Relaxed point defects in RhSe2Cl7 (P21/c)

Each is one defect in a periodic cell, named by the atoms that it adds and removes. Nearby atoms may have rearranged, and its site needn't be the most stable one. Unless it was free, the lattice is the bulk crystal's, which may come from another functional.

Zn in place of one Rh atom (Cl56Rh7Se16Zn, charge -1), loosely relaxed in r2SCAN+rVV10:
80
Lattice="-9.5556 0 -7.952 0 -12.8937 0 -5.1947 0 12.6466" pbc="T T T"
Zn -9.04 -11.405 -7.275
Cl -9.287 -9.13 -7.166
Cl -8.667 -0.987 -7.083
Se -7.145 -10.729 -5.663
Cl -10.445 -3.572 -5.033
Cl -9.981 -0.193 -3.99
Se -10.794 -5.374 -3.879
Cl -7.788 -10.121 -3.626
Cl -7.249 -5.056 -3.423
Cl -4.186 -10.142 -3.049
Rh -4.14 -7.821 -3.014
Cl -3.908 -5.439 -3.013
Cl -9.76 -7.869 -2.175
Cl -8.936 -2.711 -1.893
Se -6.154 -7.612 -1.753
Cl -6.828 -12.758 -1.635
Se -2.404 -8.459 -1.544
Cl -5.664 -2.886 -1.066
Cl -1.462 -6.576 -1.037
Cl -11.757 -10.137 -0.778
Rh -11.588 -7.824 -0.667
Cl -11.328 -5.445 -0.634
Cl -10.728 -0.258 -0.55
Cl -6.434 -9.374 -0.527
Cl -5.62 -6.253 -0.144
Se -9.746 -2.094 0.025
Se -6.065 -1.047 0.004
Cl -3.263 -8.955 0.382
Cl -2.453 -1.411 0.559
Se -9.802 -8.523 0.708
Cl -13.009 -2.926 1.343
Cl -8.301 -11.917 1.411
Cl -8.892 -6.667 1.356
Rh -7.973 -1.388 1.407
Cl -7.738 -3.696 1.528
Cl -4.965 -11.408 1.749
Cl -4.12 -3.826 2.039
Cl -12.724 -6.373 2.403
Se -13.44 -1.076 2.39
Se -1.548 -11.963 2.496
Cl -1.922 -6.66 2.481
Cl -10.616 -9.256 2.574
Cl -9.831 -1.497 2.892
Cl -7.039 -9.216 3.148
Rh -6.8 -11.527 3.267
Cl -6.477 -1.002 3.267
Cl -5.932 -6.223 3.406
Cl -1.729 -10.07 3.53
Se -4.942 -4.381 3.97
Cl -12.071 -11.368 4.257
Cl -11.547 -3.846 4.416
Se -5.011 -10.807 4.63
Se -8.667 -11.85 4.723
Cl -9.308 -6.607 4.757
Cl -4.009 -12.638 5.202
Cl -8.286 -3.536 5.277
Cl -3.54 -7.433 5.428
Rh -3.204 -5.07 5.406
Cl -2.973 -2.76 5.512
Cl -9.016 -10.02 5.801
Cl -13.329 -6.272 5.813
Se -12.353 -4.414 6.349
Cl -7.818 -0.153 6.326
Se -8.639 -5.357 6.396
Cl -5.764 -10.191 6.574
Cl -5.105 -4.945 6.832
Cl -11.19 -12.504 7.515
Cl -10.785 -7.471 7.721
Rh -10.571 -5.093 7.749
Cl -10.435 -2.779 7.861
Cl -7.437 -7.85 8.192
Cl -6.77 -2.745 8.416
Cl -4.583 -12.827 8.634
Se -3.931 -7.534 8.693
Cl -4.353 -9.375 9.74
Cl -8.65 -0.352 9.738
Se -7.568 -2.125 10.34
Cl -6.124 -11.916 11.53
Rh -5.797 -1.364 11.705
Cl -5.597 -3.681 11.876

Zn in place of one Rh atom (Cl56Rh7Se16Zn, charge +1), loosely relaxed in r2SCAN+rVV10:
80
Lattice="-9.5556 0 -7.952 0 -12.8937 0 -5.1947 0 12.6466" pbc="T T T"
Cl -8.96 -9.036 -7.157
Cl -8.625 -1.321 -6.918
Se -10.038 -12.308 -5.825
Se -7.561 -10.954 -5.714
Cl -10.398 -3.586 -5.015
Cl -6.423 -12.615 -4.935
Se -10.842 -5.429 -4.016
Cl -8.134 -10.02 -3.863
Cl -9.726 -0.345 -3.925
Cl -7.259 -4.903 -3.443
Cl -4.573 -10.082 -3.215
Rh -4.276 -7.784 -3.051
Cl -3.907 -5.424 -2.992
Cl -9.642 -8.093 -2.01
Cl -8.842 -2.758 -1.81
Se -2.535 -8.545 -1.671
Se -6.186 -7.463 -1.659
Cl -6.728 -12.698 -1.484
Cl -1.438 -6.754 -1.141
Cl -5.584 -2.837 -0.973
Cl -11.118 -5.48 -0.807
Cl -11.873 -10.12 -0.725
Rh -11.613 -7.809 -0.725
Cl -6.553 -9.286 -0.56
Cl -10.666 -0.276 -0.595
Cl -5.449 -6.24 -0.036
Se -9.702 -2.1 0.07
Se -6.012 -1.029 0.149
Cl -3.306 -9.081 0.277
Se -9.912 -8.487 0.795
Cl -2.378 -1.277 0.794
Cl -8.867 -6.661 1.287
Cl -13.125 -3.019 1.351
Cl -8.336 -11.906 1.477
Rh -7.96 -1.374 1.483
Cl -7.688 -3.68 1.623
Cl -4.99 -11.398 1.833
Cl -4.123 -3.756 2.103
Cl -12.95 -6.294 2.214
Cl -2.037 -6.561 2.257
Se -13.371 -1.24 2.544
Cl -10.755 -8.926 2.76
Cl -1.673 -10.651 2.908
Cl -9.864 -1.51 2.894
Cl -7.122 -9.199 3.161
Rh -6.835 -11.497 3.321
Cl -5.891 -6.285 3.386
Cl -6.518 -0.974 3.383
Zn -13.727 -10.333 3.727
Se -4.939 -4.441 3.971
Cl -12.056 -11.692 4.208
Cl -11.439 -3.728 4.429
Se -8.724 -11.828 4.738
Se -5.051 -10.798 4.689
Cl -9.277 -6.539 4.782
Cl -3.39 -7.505 5.25
Cl -4.076 -12.617 5.341
Rh -3.154 -5.134 5.369
Cl -8.137 -3.507 5.358
Cl -3.022 -2.827 5.56
Cl -13.294 -6.102 5.747
Cl -9.213 -10.002 5.786
Se -12.282 -4.286 6.347
Se -8.602 -5.333 6.442
Cl -7.958 -0.071 6.41
Cl -5.869 -10.099 6.568
Cl -4.811 -5.263 7.121
Cl -10.929 -7.367 7.723
Rh -10.557 -5.013 7.77
Cl -10.303 -2.703 7.912
Cl -7.613 -7.904 8.105
Se -4.034 -7.385 8.444
Cl -6.754 -2.461 8.429
Cl -4.35 -12.774 8.908
Cl -4.608 -9.534 9.63
Cl -8.482 -0.02 9.845
Se -7.571 -1.911 10.355
Rh -5.786 -1.366 11.829
Cl -6.021 -11.859 11.879
Cl -5.803 -3.688 11.858

Zn in place of one Rh atom (Cl56Rh7Se16Zn, atomic moments summing to 0.7 μB), loosely relaxed in r2SCAN+rVV10:
80
Lattice="-9.5556 0 -7.952 0 -12.8937 0 -5.1947 0 12.6466" pbc="T T T"
Cl -9.034 -8.989 -7.215
Cl -8.815 -1.254 -6.832
Se -7.351 -10.832 -5.725
Se -10.252 -12.137 -5.609
Cl -6.212 -12.53 -5.032
Cl -10.391 -3.535 -4.985
Se -10.83 -5.384 -3.978
Cl -7.921 -9.968 -3.823
Cl -9.731 -0.177 -3.753
Cl -7.254 -4.937 -3.436
Cl -4.402 -10.097 -3.161
Rh -4.229 -7.784 -3.044
Cl -3.911 -5.414 -3.009
Cl -9.661 -8.079 -1.993
Cl -8.941 -2.802 -1.786
Se -6.187 -7.513 -1.717
Cl -6.843 -12.748 -1.558
Se -2.486 -8.516 -1.642
Cl -1.481 -6.67 -1.113
Cl -5.69 -2.879 -1.039
Cl -11.167 -5.483 -0.765
Cl -11.848 -10.138 -0.711
Rh -11.621 -7.819 -0.686
Cl -6.509 -9.324 -0.581
Cl -10.718 -0.309 -0.519
Cl -5.514 -6.249 -0.091
Se -9.746 -2.133 0.113
Se -6.052 -1.054 0.063
Cl -3.275 -9.048 0.298
Cl -2.617 -1.515 0.437
Se -9.898 -8.504 0.801
Cl -8.874 -6.661 1.291
Cl -13.083 -3.009 1.378
Cl -8.328 -11.922 1.457
Rh -7.96 -1.39 1.464
Cl -7.675 -3.693 1.634
Cl -4.981 -11.431 1.763
Cl -4.103 -3.718 2.136
Cl -12.974 -6.315 2.228
Cl -1.997 -6.531 2.294
Se -13.336 -1.241 2.617
Cl -10.75 -8.934 2.76
Cl -9.819 -1.509 2.941
Cl -7.09 -9.212 3.107
Cl -1.729 -10.399 3.195
Rh -6.803 -11.51 3.283
Cl -5.862 -6.297 3.345
Cl -6.485 -0.981 3.336
Zn -13.854 -10.45 3.804
Se -4.953 -4.442 3.977
Cl -12.062 -11.687 4.126
Cl -11.476 -3.692 4.451
Se -5.007 -10.808 4.64
Se -8.684 -11.819 4.727
Cl -9.268 -6.524 4.775
Cl -4.059 -12.63 5.316
Cl -3.383 -7.511 5.269
Cl -8.188 -3.481 5.33
Rh -3.173 -5.137 5.381
Cl -3.065 -2.829 5.584
Cl -13.277 -6.122 5.741
Cl -9.125 -9.98 5.767
Se -8.603 -5.302 6.435
Se -12.32 -4.28 6.358
Cl -7.889 -0.067 6.382
Cl -5.818 -10.084 6.516
Cl -4.859 -5.271 7.096
Cl -10.871 -7.375 7.71
Rh -10.562 -5.009 7.752
Cl -10.346 -2.702 7.902
Cl -7.565 -7.866 8.105
Cl -6.709 -2.495 8.347
Se -4.063 -7.43 8.474
Cl -4.306 -12.772 8.969
Cl -4.571 -9.546 9.639
Cl -8.556 -0.187 9.806
Se -7.547 -2.029 10.321
Cl -6.136 -11.912 11.828
Rh -5.793 -1.413 11.802
Cl -5.676 -3.732 11.86
